Relaxed structures from a DFT study of interstitial H near the interface of HfO2/SiO2 on Si(001)

They can include metastable forms and reference structures, such as a clean host or a free molecule. Learned potentials proposed many of the starting structures, and made any amorphous part.

A periodic cell (H5Hf33O130Si122, charge +1), relaxed in r2SCAN:
290
Lattice="10.8885 0 0 0 10.8885 0 1.0762 -0.3654 37.9438" pbc="T T T"
O 2.853 2.712 0.135
O 8.313 8.098 0.192
Si 9.459 9.252 0.248
Si 4.031 3.838 0.271
Si 1.586 1.718 0.394
Si 2 7.025 0.351
Si 4.099 9.367 0.396
Si 7.509 1.781 0.543
Si 7.196 6.954 0.476
Si 9.179 3.56 0.583
Si 0.237 8.12 1.518
Si 2.817 0.03 1.588
Si 5.671 2.756 1.631
Si 8.477 0.001 1.694
Si 3.022 5.441 1.702
Si 5.626 8.174 1.724
Si 0.094 2.743 1.835
Si 8.3 5.362 1.776
Si 4.264 1.352 2.95
Si 9.779 6.769 2.973
Si 1.522 9.502 2.972
Si 7.027 9.551 3.025
Si 1.555 4.134 3.05
Si 6.92 4.078 3.137
Si 4.335 6.781 3.108
Si 9.776 1.272 3.175
Si 8.396 8.139 4.343
Si 5.618 0.001 4.361
Si 2.92 2.709 4.352
Si 8.337 2.68 4.421
Si 0.204 5.463 4.418
Si 2.902 8.163 4.365
Si 5.635 5.438 4.512
Si 0.245 10.801 4.466
Si 4.277 9.513 5.742
Si 1.599 1.329 5.756
Si 6.966 1.336 5.762
Si 4.241 4.051 5.78
Si 9.724 4.063 5.752
Si 1.557 6.817 5.761
Si 7.052 6.807 5.777
Si 9.72 9.469 5.777
Si 2.943 -0.016 7.141
Si 8.338 -0.036 7.096
Si 5.622 2.7 7.123
Si 11.088 2.677 7.09
Si 2.896 5.438 7.111
Si 8.38 5.419 7.142
Si 11.081 8.129 7.143
Si 5.654 8.157 7.11
Si 9.699 1.327 8.449
Si 1.548 4.051 8.444
Si 4.3 1.347 8.513
Si 6.986 4.053 8.482
Si 4.289 6.774 8.462
Si 9.727 6.778 8.517
Si 1.559 9.495 8.479
Si 7.002 9.514 8.493
Si 11.04 -0.051 9.802
Si 2.937 2.75 9.824
Si 8.329 2.666 9.834
Si 5.633 5.415 9.847
Si 11.077 5.364 9.822
Si 2.944 8.137 9.826
Si 5.664 -0.014 9.871
Si 8.349 8.152 9.865
Si 1.532 1.349 11.059
Si 1.602 6.698 11.124
Si 9.647 4.058 11.176
Si 6.966 6.793 11.208
Si 4.307 9.502 11.205
Si 9.715 9.499 11.245
Si 7.017 1.32 11.282
Si 4.311 4.061 11.261
Si 2.894 0.051 12.421
Si 11.068 2.664 12.418
Si 11.111 8.02 12.436
Si 8.308 5.436 12.566
Si 2.965 5.465 12.601
Si 5.661 8.164 12.623
Si 8.331 -0.082 12.698
Si 5.659 2.687 12.658
Si 1.683 9.365 13.639
Si 1.512 4.022 13.738
Si 4.243 1.279 13.928
Si 9.633 1.477 13.884
Si 9.721 6.794 13.891
Si 6.942 4.138 14.028
Si 4.25 6.887 14.045
Si 6.987 9.463 14.149
O 0.5 9.921 14.691
Si 2.621 2.502 15.091
Si 10.919 5.197 15.071
Si 8.641 3.066 15.221
Si 3.312 8.759 15.192
Si 5.096 10.394 15.242
Si 5.84 5.781 15.331
Si 11.155 0.458 15.37
Si 8.245 7.843 15.433
O 1.59 1.314 15.65
O 9.811 4.125 15.701
O 7.082 6.75 15.773
H 0.835 5.838 16.135
O 3.041 3.318 16.426
O 8.165 2.229 16.54
H 5.349 -0.073 16.649
O 2.412 8.803 16.62
O 5.088 5.457 16.736
O 8.933 8.148 16.907
H 11.274 10.542 16.962
Si 1.356 9.441 17.653
O 6.455 3.6 17.884
Si 7.841 2.777 18.039
Si 2.581 3.421 17.98
O 10.075 5.988 17.984
O 1.053 4.007 18.07
Si 5.301 4.702 18.145
Si 9.768 7.564 18.186
O 11.186 8.378 18.197
O 9.209 3.551 18.495
O 2.682 1.94 18.6
O 3.807 4.267 18.642
Si 10.499 4.556 18.659
O 2.08 10.292 18.79
O 7.432 1.57 19
O 5.944 5.623 19.304
Si 2.122 0.827 19.613
O 8.997 7.807 19.607
O 0.591 1.279 19.914
O 6.663 10.127 19.992
O 10.733 4.804 20.22
Si 7.533 0.595 20.278
O 9.138 0.312 20.407
Si 6.399 5.243 20.821
O 2.992 0.651 20.936
Si 10.387 1.073 21.072
O 7.843 4.577 21.067
Si 9.21 8.05 21.215
Hf 6.007 8.865 21.346
O 5.296 4.208 21.445
O 6.407 6.723 21.506
O 10.407 8.993 21.536
O 7.105 1.245 21.68
O 3.266 5.804 21.664
Hf 9.727 4.514 21.844
O 10.041 2.469 21.89
O 4.153 8.281 21.855
O 9.327 6.634 22.055
O 1.562 7.74 22.146
O 7.885 8.64 22.053
O 2.873 3.187 22.199
Si 3.904 4.417 22.211
O 11.01 0.314 22.358
Si 3.028 7.234 22.367
O 5.385 10.343 22.6
Hf 3.183 1.085 22.868
O 11.307 4.86 23.145
Hf 0.698 9.27 23.124
Hf 7.604 6.698 23.336
O 2.583 9.996 23.304
Hf 6.592 0.898 23.574
O 4.934 2.03 23.625
O 1.586 1.854 23.739
O 6.489 5.072 23.811
O 3.85 4.668 23.86
O 8.876 4.915 23.936
Hf 10.438 1.578 23.984
O 8.418 2.037 24.012
O 3.365 7.267 24.041
O 5.896 7.681 24.023
Hf 4.444 9.244 24.144
Hf 1.859 3.874 24.183
Hf 10.443 6.07 24.747
O 11.474 7.865 24.655
O 10.64 10.637 24.742
O 8.751 7.496 24.792
O 6.228 10.192 24.91
Hf 7.515 3.66 25.012
Hf 5.059 5.981 24.983
O 3.726 0.393 25.053
O 11.008 3.127 25.265
O 1.398 5.524 25.471
O 6.605 1.714 25.576
Hf 4.569 2.253 25.772
O 2.732 3.046 25.897
O 5.605 4.066 25.914
Hf 2.169 7.359 26.012
O 3.729 8.818 26.038
O 6.716 6.309 26.317
O 3.775 6.07 26.503
O 8.609 9.801 26.533
O 9.8 6.025 26.614
Hf 6.822 -0.22 26.782
O 1.462 0.811 26.843
Hf 8.309 7.622 26.794
Hf 10.526 10.453 26.797
O 8.01 3.794 26.904
O 1.287 9.152 26.869
Hf 3.022 10.51 26.916
O 9.93 1.489 27.026
Hf 0.943 2.748 27.163
O 4.71 0.895 27.359
O 6.507 8.832 27.563
Hf 6.518 4.943 27.887
O 9.98 7.972 28.029
O 1.958 6.937 28.07
O 7.283 1.155 28.207
O 10.398 3.944 28.206
O 2.253 3.815 28.315
Hf 8.884 2.525 28.381
O 4.921 3.658 28.402
Hf 3.379 5.5 28.485
O 8.027 6.203 28.546
Hf 9.958 5.881 28.76
O 5.23 6.396 28.845
O 2.773 9.755 28.868
O 10.626 10.363 28.874
Hf 0.839 8.54 28.981
Hf 5.612 1.9 29.212
O 0.929 1.893 29.339
O 7.303 3.499 29.402
Hf 5.77 8.339 29.392
O 5.421 10.499 29.659
O 3.737 1.529 29.892
O 11.08 6.958 30.113
Hf 2.362 2.989 30.198
O 9.287 1.912 30.273
O 2.925 5.128 30.372
O 7.382 8.207 30.371
Hf 3.619 10.385 30.521
Hf 10.905 0.516 30.586
O 9.536 4.696 30.737
O 4.404 8.486 30.884
O 0.917 9.385 30.886
O 5.852 2.53 31.236
Hf 7.932 3.269 31.396
O 1.947 0.882 31.597
O 1.055 3.716 31.641
Si 7.71 8.418 31.939
Si 10.577 4.528 31.954
O 3.499 3.396 32.069
O 7.07 4.949 32.07
Hf 11.163 7.889 32.139
O 9.171 7.86 32.204
O 9.88 0.111 32.269
O 2.393 7.232 32.253
O 7.459 9.97 32.294
Hf 2.515 5.205 32.45
Si 4.829 2.616 32.509
O 7.805 1.724 32.621
O 11.234 5.836 32.623
O 3.208 9.854 32.691
O 6.498 7.609 32.761
Si 8.404 0.262 32.908
O 4.26 1.13 32.874
O 4.719 5.961 32.936
Si 2.745 0.492 32.985
Hf 4.052 7.97 32.958
O 9.757 3.608 33.053
Si 6.369 5.955 33.087
O 5.436 3.328 33.845
O 11.193 8.731 33.933
O 1.917 0.788 34.303
O 2.432 5.202 34.41
O 8.256 0.071 34.531
O 7.176 5.843 34.502
Si 9.975 3.445 34.715
O 3.408 7.622 34.814
O 11.499 2.891 35.06
O 8.781 2.515 35.246
O 9.249 7.469 35.24
O 3.479 2.542 35.325
O 9.63 4.917 35.274
Si 1.946 1.964 35.43
Si 5.106 2.8 35.367
Si 2.434 6.454 35.43
Si 10.747 8.138 35.356
Si 7.804 1.245 35.542
O 6.191 1.572 35.513
Si 8.476 6.062 35.462
O 11.817 6.983 35.728
O 5.43 3.8 36.618
O 10.795 9.219 36.602
O 1.848 1.268 36.893
O 2.859 5.87 36.891
O 8.15 0.774 37.041
O 7.853 5.985 36.962
H 5.829 9.574 37.132
H 10.747 3.623 37.203
O 4.094 7.865 37.871

A periodic cell (H5Hf33O130Si122, charge -1), relaxed in r2SCAN:
290
Lattice="10.8885 0 0 0 10.8885 0 1.0762 -0.3654 37.9438" pbc="T T T"
O 2.835 2.757 0.109
O 8.295 8.143 0.157
Si 9.445 9.293 0.244
Si 4.017 3.878 0.273
Si 1.576 1.76 0.404
Si 1.984 7.07 0.362
Si 4.075 9.414 0.398
Si 7.182 7 0.476
Si 7.492 1.823 0.553
Si 9.157 3.607 0.582
Si 0.219 8.168 1.524
Si 2.801 0.076 1.599
Si 5.653 2.802 1.637
Si 8.464 0.045 1.695
Si 3.01 5.488 1.705
Si 5.609 8.223 1.718
Si 0.079 2.798 1.829
Si 8.285 5.413 1.778
Si 4.245 1.404 2.962
Si 9.758 6.822 2.982
Si 1.5 9.556 2.982
Si 7.008 9.601 3.027
Si 6.9 4.133 3.14
Si 1.535 4.187 3.054
Si 4.319 6.835 3.11
Si 9.757 1.331 3.17
Si 5.602 0.053 4.369
Si 8.32 2.736 4.423
Si 2.899 2.764 4.36
Si 0.186 5.517 4.426
Si 2.886 8.216 4.37
Si 8.375 8.195 4.351
Si 0.221 -0.019 4.467
Si 5.618 5.496 4.516
Si 1.574 1.391 5.766
Si 6.95 1.396 5.768
Si 4.22 4.11 5.784
Si 9.702 4.119 5.762
Si 1.539 6.874 5.768
Si 7.029 6.866 5.789
Si 9.695 9.54 5.774
Si 4.257 9.569 5.752
Si 2.915 0.044 7.146
Si 8.314 0.025 7.11
Si 11.065 2.743 7.11
Si 5.601 2.76 7.125
Si 2.875 5.493 7.123
Si 5.633 8.217 7.128
Si 11.064 8.21 7.132
Si 8.361 5.482 7.151
Si 4.269 1.411 8.509
Si 9.679 1.384 8.465
Si 1.524 4.123 8.469
Si 6.963 4.112 8.486
Si 4.262 6.834 8.478
Si 9.709 6.875 8.497
Si 1.539 9.555 8.497
Si 6.967 9.586 8.515
Si 11.023 0.005 9.825
Si 8.3 2.726 9.837
Si 2.911 2.798 9.836
Si 11.056 5.487 9.809
Si 5.608 0.053 9.887
Si 5.612 5.474 9.856
Si 2.923 8.196 9.854
Si 8.342 8.231 9.868
Si 1.521 1.396 11.086
Si 9.647 4.152 11.113
Si 1.571 6.792 11.178
Si 6.956 6.867 11.199
Si 6.982 1.368 11.282
Si 4.282 4.119 11.268
Si 4.265 9.561 11.253
Si 9.695 9.564 11.281
Si 11.02 2.766 12.338
Si 2.813 0.053 12.505
Si 8.295 5.491 12.527
Si 11.104 8.129 12.526
Si 2.946 5.523 12.623
Si 5.677 8.23 12.639
Si 8.313 0.021 12.692
Si 5.625 2.736 12.657
Si 1.496 4.04 13.714
Si 9.694 1.539 13.787
Si 4.216 1.305 13.923
Si 9.698 6.818 13.884
Si 1.526 9.502 13.894
Si 6.929 4.208 13.985
Si 4.245 6.967 14.046
Si 7.017 9.524 14.176
O 11.184 10.032 14.83
Si 10.894 5.198 15.043
Si 2.525 2.444 15.059
Si 8.63 3.081 15.11
Si 5.084 10.423 15.243
Si 5.843 5.826 15.325
Si 3.291 8.774 15.278
Si 8.271 7.861 15.464
O 1.492 1.301 15.552
Si 10.847 0.578 15.678
O 9.782 4.135 15.678
O 7.059 6.813 15.823
H 0.796 5.838 16.122
O 8.032 2.303 16.425
O 3.024 3.252 16.393
H 5.353 -0.008 16.639
O 5.139 5.356 16.728
O 2.688 8.539 16.829
O 9.038 8.082 16.93
H 0.752 10.3 17.107
Si 1.546 9.247 17.763
Si 2.587 3.277 17.94
Si 7.847 2.694 17.971
O 10.068 5.872 17.993
O 6.448 3.506 18.053
O 1.063 3.87 18.088
Si 5.285 4.615 18.142
Si 9.884 7.472 18.183
O 11.355 8.147 18.304
O 2.707 1.776 18.538
O 9.219 3.43 18.481
O 3.8 4.139 18.631
Si 10.506 4.435 18.617
O 7.526 1.417 18.893
O 2.262 10.04 19.008
O 5.874 5.583 19.316
Si 2.204 0.67 19.593
O 9.073 7.727 19.611
O 0.667 1.128 19.911
O 6.709 10.052 19.974
Si 7.578 0.531 20.223
O 10.727 4.694 20.199
O 9.167 0.235 20.458
Si 6.381 5.178 20.8
O 3.078 0.673 20.947
Si 10.449 0.991 21.049
O 7.836 4.538 21.079
Si 9.242 7.974 21.204
Hf 6.032 8.79 21.293
O 5.3 4.139 21.465
O 6.386 6.649 21.517
O 7.102 1.215 21.608
O 10.394 8.946 21.605
O 3.291 5.767 21.678
Hf 9.734 4.444 21.804
O 10.089 2.395 21.872
O 4.178 8.247 21.915
O 7.889 8.543 22.027
O 9.36 6.565 22.069
O 2.849 3.171 22.224
Si 3.911 4.374 22.22
O 1.579 7.696 22.163
O 11.081 0.269 22.362
Si 3.044 7.192 22.382
O 5.462 10.264 22.572
Hf 3.175 1.059 22.855
O 11.3 4.809 23.144
Hf 0.722 9.235 23.132
Hf 7.61 6.627 23.308
O 2.615 9.961 23.306
Hf 6.611 0.868 23.504
O 4.944 1.982 23.59
O 1.593 1.827 23.765
O 6.489 5.013 23.831
Hf 10.453 1.548 23.948
O 3.865 4.617 23.877
O 8.428 2.005 23.98
O 8.876 4.869 23.951
O 5.915 7.619 24.045
O 3.373 7.213 24.058
Hf 4.481 9.193 24.108
Hf 1.859 3.844 24.181
Hf 10.446 6.038 24.723
O 11.478 7.837 24.669
O 10.642 10.615 24.742
O 8.744 7.454 24.776
O 6.238 10.173 24.888
Hf 7.529 3.618 25.014
Hf 5.068 5.942 24.992
O 3.736 0.373 25.056
O 11.005 3.089 25.268
O 6.615 1.686 25.544
O 1.397 5.496 25.466
Hf 4.575 2.223 25.731
O 2.74 3.019 25.906
O 5.617 4.03 25.948
Hf 2.178 7.332 26.007
O 3.737 8.794 26.019
O 6.715 6.293 26.337
O 3.779 6.039 26.513
O 8.619 9.775 26.519
O 9.802 6.006 26.601
Hf 6.842 -0.224 26.747
O 1.469 0.786 26.849
Hf 8.318 7.596 26.77
Hf 10.538 10.429 26.788
O 8.017 3.773 26.911
O 1.303 9.134 26.865
Hf 3.041 10.49 26.892
O 9.935 1.46 27.04
Hf 0.952 2.725 27.153
O 4.713 0.904 27.352
O 6.498 8.844 27.554
Hf 6.526 4.928 27.896
O 9.997 7.96 28.006
O 1.963 6.918 28.069
O 7.28 1.147 28.195
O 10.406 3.927 28.202
O 2.25 3.806 28.317
Hf 8.891 2.51 28.378
O 4.916 3.683 28.457
Hf 3.396 5.482 28.491
O 8.044 6.187 28.548
Hf 9.973 5.869 28.741
O 5.239 6.404 28.852
O 2.793 9.736 28.858
O 10.632 10.344 28.875
Hf 0.854 8.526 28.972
Hf 5.609 1.888 29.208
O 0.932 1.88 29.345
O 7.309 3.482 29.404
Hf 5.767 8.35 29.38
O 5.419 10.514 29.674
O 3.731 1.526 29.89
O 11.081 6.954 30.106
Hf 2.36 2.987 30.197
O 9.291 1.898 30.274
O 2.91 5.13 30.377
O 7.383 8.225 30.356
Hf 3.609 10.384 30.519
Hf 10.907 0.505 30.582
O 9.543 4.685 30.73
O 4.406 8.491 30.883
O 0.94 9.378 30.881
O 5.854 2.521 31.237
Hf 7.936 3.263 31.392
O 1.948 0.876 31.599
O 1.056 3.706 31.649
Si 7.713 8.418 31.926
Si 10.578 4.523 31.951
O 3.503 3.397 32.064
O 7.071 4.946 32.061
Hf 11.168 7.887 32.132
O 2.395 7.23 32.249
O 9.175 7.855 32.181
O 9.884 0.103 32.27
O 7.466 9.964 32.303
Si 4.832 2.617 32.509
Hf 2.515 5.202 32.455
O 7.811 1.718 32.614
O 11.237 5.833 32.615
O 6.502 7.604 32.742
O 3.211 9.855 32.696
Si 8.41 0.259 32.915
O 4.26 1.133 32.877
O 4.722 5.961 32.931
Si 2.746 0.493 32.99
Hf 4.055 7.97 32.952
O 9.751 3.614 33.05
Si 6.372 5.952 33.08
O 5.436 3.337 33.84
O 11.185 8.744 33.916
O 1.915 0.795 34.304
O 2.435 5.219 34.413
O 8.254 0.084 34.537
O 7.177 5.85 34.492
Si 9.97 3.459 34.716
O 3.409 7.635 34.804
O 11.496 2.902 35.045
O 8.77 2.531 35.233
O 9.245 7.485 35.217
O 3.473 2.558 35.306
O 9.626 4.935 35.263
Si 10.74 8.161 35.349
Si 1.942 1.975 35.431
Si 5.1 2.817 35.369
Si 2.431 6.474 35.434
Si 7.797 1.261 35.547
O 6.183 1.586 35.502
Si 8.473 6.08 35.462
O 11.81 7.001 35.704
O 5.424 3.825 36.606
O 10.791 9.244 36.585
O 1.843 1.289 36.891
O 2.85 5.907 36.896
O 8.141 0.806 37.044
O 7.847 6.016 36.955
H 5.794 9.622 37.126
H 10.707 3.658 37.189
O 4.07 7.913 37.857

A periodic cell (H5Hf33O130Si122, net moment 1 μB), relaxed in r2SCAN:
290
Lattice="10.8885 0 0 0 10.8885 0 1.0762 -0.3654 37.9438" pbc="T T T"
O 2.813 2.772 0.122
O 8.27 8.158 0.165
Si 9.427 9.3 0.231
Si 4.002 3.888 0.263
Si 1.559 1.767 0.399
Si 1.964 7.075 0.355
Si 4.05 9.422 0.371
Si 7.479 1.833 0.543
Si 7.164 7.005 0.463
Si 9.142 3.617 0.569
Si 0.199 8.178 1.511
Si 2.786 0.085 1.582
Si 5.637 2.813 1.623
Si 8.451 0.057 1.682
Si 2.996 5.499 1.694
Si 5.583 8.232 1.69
Si 0.058 2.804 1.819
Si 8.268 5.422 1.764
Si 4.224 1.417 2.94
Si 1.513 4.202 3.031
Si 9.735 6.836 2.964
Si 1.48 9.57 2.963
Si 6.978 9.616 2.992
Si 6.881 4.146 3.125
Si 4.299 6.851 3.093
Si 9.738 1.339 3.162
Si 5.578 0.065 4.34
Si 2.874 2.78 4.332
Si 2.861 8.232 4.349
Si 8.34 8.213 4.314
Si 8.299 2.748 4.406
Si 0.164 5.531 4.401
Si 0.206 -0.01 4.457
Si 5.596 5.513 4.497
Si 1.55 1.422 5.748
Si 6.921 1.406 5.738
Si 9.679 4.14 5.737
Si 1.51 6.891 5.741
Si 9.66 9.546 5.74
Si 4.228 9.591 5.723
Si 4.191 4.127 5.753
Si 7.001 6.894 5.76
Si 8.298 0.045 7.072
Si 2.89 0.067 7.114
Si 5.571 2.773 7.086
Si 11.046 2.778 7.095
Si 2.848 5.513 7.09
Si 8.333 5.509 7.111
Si 5.599 8.242 7.099
Si 11.009 8.202 7.1
Si 9.646 1.42 8.432
Si 6.928 4.146 8.425
Si 4.222 6.857 8.442
Si 1.47 9.584 8.418
Si 4.247 1.432 8.481
Si 1.502 4.166 8.461
Si 9.68 6.854 8.499
Si 6.961 9.603 8.467
Si 10.985 0.033 9.776
Si 5.622 0.086 9.83
Si 2.892 2.833 9.808
Si 8.279 2.796 9.784
Si 5.578 5.486 9.804
Si 2.825 8.222 9.759
Si 8.299 8.225 9.834
Si 11.033 5.492 9.857
Si 1.483 1.43 11.034
Si 4.21 9.578 11.07
Si 6.953 1.475 11.216
Si 9.617 4.138 11.171
Si 4.251 4.166 11.242
Si 6.923 6.842 11.162
Si 1.508 6.879 11.191
Si 9.641 9.592 11.213
Si 2.887 0.126 12.347
Si 10.985 2.691 12.415
Si 5.488 8.18 12.45
Si 8.265 0.076 12.575
Si 5.619 2.82 12.65
Si 8.285 5.525 12.558
Si 2.886 5.56 12.581
Si 11.037 8.241 12.558
Si 1.456 4.082 13.698
Si 1.604 9.663 13.727
Si 6.672 9.686 13.722
Si 4.186 1.377 13.864
Si 9.717 1.35 13.921
Si 9.675 6.877 13.925
Si 6.983 4.206 14.043
Si 4.188 6.955 14.02
Si 2.557 2.552 15.046
Si 10.881 5.236 15.059
Si 5.005 10.469 15.146
Si 0.502 0.212 15.185
Si 8.69 3.009 15.19
Si 3.227 8.819 15.177
Si 5.875 5.926 15.294
H 8.23 9.349 15.468
O 1.492 1.443 15.624
O 6.949 7.121 15.619
Si 8.392 7.883 15.644
O 9.789 4.144 15.678
H 0.787 5.857 16.144
O 3.12 3.308 16.373
H 5.464 -0.039 16.514
O 8.214 2.193 16.527
O 11.177 10.248 16.585
O 2.476 8.679 16.661
O 5.268 5.505 16.75
O 8.942 7.759 17.165
Si 1.29 9.373 17.548
Si 2.732 3.329 17.944
O 6.623 3.613 17.933
Si 7.956 2.699 18.043
O 1.205 3.876 18.124
Si 5.439 4.693 18.128
O 10.276 5.807 18.158
O 11.287 8.242 18.284
Si 9.934 7.363 18.358
O 9.362 3.374 18.54
O 2.85 1.849 18.564
O 3.959 4.19 18.589
Si 10.662 4.356 18.747
O 1.988 10.273 18.696
O 7.502 1.489 18.993
O 6.01 5.606 19.338
Si 2.172 0.76 19.534
O 9.136 7.612 19.767
O 0.694 1.342 19.924
O 6.803 10.028 20.01
Si 7.646 0.519 20.27
O 10.866 4.567 20.326
O 9.256 0.269 20.416
Si 6.454 5.175 20.84
O 3.035 0.549 20.878
Si 10.507 1.035 21.07
O 7.905 4.522 21.093
Si 9.276 7.942 21.341
Hf 6.082 8.77 21.333
O 5.347 4.137 21.454
O 6.455 6.633 21.568
O 7.195 1.163 21.675
O 3.308 5.732 21.683
O 10.401 8.961 21.678
Hf 9.772 4.421 21.89
O 4.226 8.199 21.897
O 10.087 2.376 21.957
O 7.918 8.522 22.125
O 2.91 3.115 22.17
Si 3.945 4.338 22.206
O 9.421 6.544 22.203
O 1.618 7.692 22.154
O 11.182 0.276 22.337
Si 3.077 7.166 22.383
O 5.484 10.237 22.591
Hf 3.203 1.02 22.795
O 11.345 4.788 23.189
Hf 0.777 9.224 23.16
O 2.674 9.935 23.3
Hf 7.627 6.603 23.397
Hf 6.647 0.82 23.554
O 4.963 1.92 23.585
O 1.662 1.802 23.772
O 6.516 4.968 23.849
O 3.893 4.564 23.867
Hf 10.501 1.517 23.977
O 8.47 1.952 24.046
O 8.907 4.825 24.009
O 3.4 7.181 24.06
O 5.93 7.583 24.089
Hf 4.504 9.169 24.146
Hf 1.902 3.811 24.209
O 11.525 7.807 24.677
O 10.691 10.574 24.741
Hf 10.477 6.019 24.757
O 8.781 7.438 24.831
O 6.27 10.126 24.913
Hf 7.55 3.573 25.048
Hf 5.081 5.889 25.01
O 3.765 0.32 25.08
O 11.049 3.043 25.281
O 1.425 5.46 25.499
O 6.625 1.645 25.567
Hf 4.584 2.173 25.73
O 2.767 2.994 25.934
O 5.63 3.984 25.962
Hf 2.205 7.298 26.033
O 3.759 8.756 26.044
O 6.744 6.247 26.343
O 3.804 6.002 26.53
O 8.643 9.753 26.543
O 9.839 5.976 26.634
Hf 8.337 7.569 26.815
Hf 10.562 10.401 26.805
Hf 6.864 10.628 26.779
O 1.492 0.755 26.86
O 8.036 3.739 26.938
O 1.321 9.101 26.883
Hf 3.059 10.458 26.917
O 9.956 1.431 27.049
Hf 0.975 2.693 27.181
O 4.725 0.882 27.372
O 6.526 8.802 27.573
Hf 6.546 4.899 27.917
O 10.011 7.932 28.038
O 1.991 6.891 28.09
O 7.298 1.114 28.216
O 10.425 3.891 28.222
O 2.268 3.776 28.34
Hf 8.913 2.473 28.398
O 4.932 3.667 28.485
Hf 3.419 5.449 28.516
O 8.061 6.155 28.568
Hf 9.993 5.832 28.766
O 5.259 6.378 28.868
O 2.805 9.708 28.88
O 10.652 10.318 28.884
Hf 0.872 8.495 28.99
Hf 5.622 1.866 29.218
O 0.947 1.847 29.355
O 7.326 3.447 29.418
Hf 5.78 8.322 29.399
O 5.433 10.48 29.679
O 3.748 1.499 29.908
O 11.105 6.919 30.125
Hf 2.371 2.955 30.217
O 9.307 1.869 30.295
O 2.923 5.102 30.397
O 7.399 8.198 30.369
Hf 3.627 10.358 30.534
Hf 10.919 0.473 30.598
O 9.552 4.66 30.738
O 4.418 8.464 30.9
O 0.943 9.35 30.896
O 5.863 2.494 31.248
Hf 7.944 3.234 31.406
O 1.959 0.85 31.61
O 1.061 3.678 31.662
Si 7.723 8.388 31.94
Si 10.585 4.498 31.96
O 3.506 3.366 32.081
O 7.073 4.919 32.064
Hf 11.175 7.856 32.141
O 9.181 7.82 32.199
O 9.892 0.075 32.286
O 2.401 7.204 32.264
O 7.474 9.934 32.32
Si 4.839 2.589 32.517
Hf 2.522 5.176 32.468
O 7.815 1.69 32.629
O 11.243 5.804 32.632
O 6.505 7.576 32.749
O 3.218 9.83 32.709
Si 8.417 0.231 32.926
O 4.27 1.106 32.894
O 4.723 5.933 32.942
Si 2.754 0.467 33.001
Hf 4.061 7.944 32.963
O 9.747 3.591 33.055
Si 6.373 5.924 33.081
O 5.442 3.318 33.844
O 11.193 8.727 33.92
O 1.918 0.774 34.311
O 2.431 5.196 34.429
O 7.179 5.822 34.494
O 8.255 0.062 34.55
Si 9.965 3.441 34.718
O 3.411 7.613 34.817
O 11.491 2.885 35.048
O 8.766 2.517 35.243
O 9.245 7.47 35.221
O 3.471 2.542 35.314
O 9.628 4.918 35.269
Si 10.739 8.148 35.347
Si 1.938 1.962 35.427
Si 5.097 2.803 35.368
Si 2.426 6.457 35.438
Si 7.791 1.246 35.547
O 6.178 1.572 35.516
Si 8.474 6.063 35.456
O 11.808 6.992 35.721
O 5.416 3.821 36.602
O 10.78 9.241 36.579
O 1.831 1.283 36.893
O 2.838 5.89 36.906
O 8.131 0.794 37.05
O 7.842 6.007 36.951
H 5.765 9.63 37.099
H 10.708 3.672 37.184
O 4.036 7.926 37.848
